Tetragonal Sr2BiCl2 from first principles

Sr2BiCl2 was derived from Sr2BiF2 (I4/mmm; itself a constructed crystal) by replacing F by Cl.

r2SCAN: meta-GGA DFT, gave the structure
PBEsol: plane-wave DFT, relaxed for itself
SevenNet-0: machine-learned potential, relaxed for itself

Computing times, on virtual CPUs of a shared AMD EPYC server
Method | k-points | One run
r2SCAN | 10×10×10 | 62 s on 1 CPU
PBEsol | 10×10×10 | 36 s on 1 CPU
r2SCAN (second run) | 10×10×10 | 40 s on 1 CPU
HSE06 | 8×8×8 | 29 s on 8 CPUs
SevenNet-0 | n/a | under 1 s on 1 CPU
One run is the wall time to compute the 5-atom cell from scratch, at fixed geometry with those k-points, plus any analysis of its bands, orbitals and charges, which differs between methods.

The density of states is a broadened average over interpolated bands, and can be 20% or more from the value at the Fermi level itself.

The crystal is tetragonal (I4/mmm). Its primitive cell in extended XYZ format, in Å:
5
Lattice="-4.5477 0 0 0 4.5477 0 2.2738 -2.2738 -7.8736" pbc="T T T"
Cl -2.274 0 -3.937
Cl 0 2.274 -3.937
Sr -2.274 2.274 -2.126
Sr 0 0 -5.748
Bi 0 0 0

Property | r2SCAN | PBEsol | SevenNet-0
Formation energy (eV/atom) | −1.938 | −1.722 | −1.761
Volume per atom (Å³) | 32.57 | 31.23 | 33.22
Bulk modulus (GPa) | n/a | 30 | 32
Density of states at E_F (states/eV per atom) | 0.21 | 0.22 | n/a
Highest phonon at Γ (cm⁻¹) | 254 | 252 | 203

It has no band gap in r2SCAN, and the states at the Fermi level are mainly Bi p. It has none in HSE06 either.

At 0 K, r2SCAN finds no imaginary vibration at the zone centre, though the hybrid HSE06 in a DFT program finds almost no stiffness against one strain.